Relaxed structures: Im-3m W(110) on Pm-3m TmTl(110)

8 cells of W(110) on 3 of TmTl(110), with [001] along [1-11]; the film is strained by +1.6% and +1.6% in the plane and −1.1% along its normal. The learned potential PET-MAD placed the film on the substrate, for up to three pairs of terminations. DFT then relaxed up to 6 Å on each side of the interface, with the rest of the substrate held and the rest of the film rigid, and the same atoms of each slab alone.

The interface (Tl15Tm15W48), relaxed in r2SCAN+rVV10:
78
Lattice="3.7073 5.243 0 -7.4147 5.243 0 0 0 38.4" pbc="T T F"
Tl -1.862 2.63 6.984
Tl 1.846 2.63 6.984
Tl -1.862 7.873 6.984
Tm -0.008 0.01 7.083
Tm -3.715 5.253 7.083
Tm -0.008 5.253 7.083
Tm -3.711 2.627 9.81
Tm -0.004 2.627 9.81
Tl -5.563 5.252 9.79
Tl -1.856 5.252 9.79
Tl 1.852 5.252 9.79
Tm -3.711 7.87 9.81
Tm 0 0 12.488
Tl -1.854 2.622 12.488
Tl 1.854 2.622 12.488
Tm -3.707 5.243 12.488
Tm 0 5.243 12.488
Tl -1.854 7.864 12.488
Tl -5.585 4.989 15.13
Tl -1.815 5.032 15.057
Tl 1.824 4.97 15.071
Tm -0.035 2.376 15.249
Tm -3.729 7.616 15.197
Tm 0.023 7.66 15.253
Tl -1.834 2.239 17.934
Tm 0.015 4.872 17.891
Tm -3.457 5.104 17.861
Tl -5.78 7.282 17.914
Tl -1.606 7.694 17.912
Tm -3.919 9.878 17.868
W 0.038 0.96 20.384
W -3.726 3.488 20.383
W -0.952 3.552 20.402
W 1.864 3.57 20.378
W -1.841 6.125 20.374
W 0.972 6.141 20.4
W -4.625 6.151 20.409
W -2.778 8.77 20.408
W -1.845 2.22 22.564
W 0.928 2.222 22.564
W -5.553 4.841 22.569
W -2.775 4.835 22.571
W 0.008 4.842 22.575
W 2.791 4.848 22.572
W -3.699 7.462 22.565
W -0.911 7.461 22.563
W 0.007 0.91 24.771
W -3.698 3.527 24.77
W -0.917 3.529 24.775
W 1.864 3.53 24.774
W -4.628 6.15 24.772
W -1.848 6.15 24.774
W 0.933 6.152 24.775
W -2.771 8.773 24.771
W -1.846 2.218 26.982
W 0.935 2.218 26.982
W -5.553 4.84 26.982
W -2.773 4.84 26.982
W 0.008 4.84 26.982
W 2.788 4.84 26.982
W -3.7 7.461 26.982
W -0.919 7.461 26.982
W 0.009 0.909 29.188
W -3.698 3.53 29.188
W -0.918 3.53 29.188
W 1.863 3.53 29.188
W -4.625 6.152 29.188
W -1.845 6.152 29.188
W 0.936 6.152 29.188
W -2.772 8.773 29.188
W -1.845 2.221 31.306
W 0.936 2.221 31.306
W -5.552 4.843 31.306
W -2.772 4.843 31.306
W 0.009 4.843 31.306
W 2.789 4.843 31.306
W -3.698 7.464 31.306
W -0.918 7.464 31.306

The strained slab of Im-3m W(110) alone (W48), relaxed in r2SCAN+rVV10:
48
Lattice="3.7073 5.243 0 -7.4147 5.243 0 0 0 24" pbc="T T F"
W 0.005 0.878 6.566
W -3.703 3.5 6.566
W -0.923 3.5 6.566
W 1.858 3.5 6.566
W -4.63 6.122 6.566
W -1.85 6.122 6.566
W 0.931 6.121 6.566
W -2.776 8.743 6.566
W -1.85 2.189 8.687
W 0.931 2.189 8.687
W -5.557 4.811 8.687
W -2.777 4.811 8.687
W 0.004 4.811 8.687
W 2.784 4.811 8.687
W -3.704 7.432 8.687
W -0.923 7.432 8.687
W 0.004 0.879 10.901
W -3.703 3.5 10.901
W -0.923 3.5 10.901
W 1.858 3.5 10.901
W -4.63 6.122 10.901
W -1.85 6.122 10.901
W 0.931 6.122 10.901
W -2.777 8.743 10.901
W -1.85 2.189 13.106
W 0.931 2.189 13.106
W -5.557 4.811 13.106
W -2.777 4.811 13.106
W 0.004 4.811 13.106
W 2.784 4.811 13.106
W -3.704 7.432 13.106
W -0.923 7.432 13.106
W 0.005 0.88 15.311
W -3.702 3.501 15.311
W -0.922 3.501 15.311
W 1.859 3.501 15.311
W -4.629 6.123 15.311
W -1.849 6.123 15.311
W 0.932 6.123 15.311
W -2.776 8.744 15.311
W -1.849 2.192 17.43
W 0.932 2.192 17.43
W -5.556 4.814 17.43
W -2.776 4.814 17.43
W 0.005 4.814 17.43
W 2.785 4.814 17.43
W -3.703 7.435 17.43
W -0.922 7.435 17.43
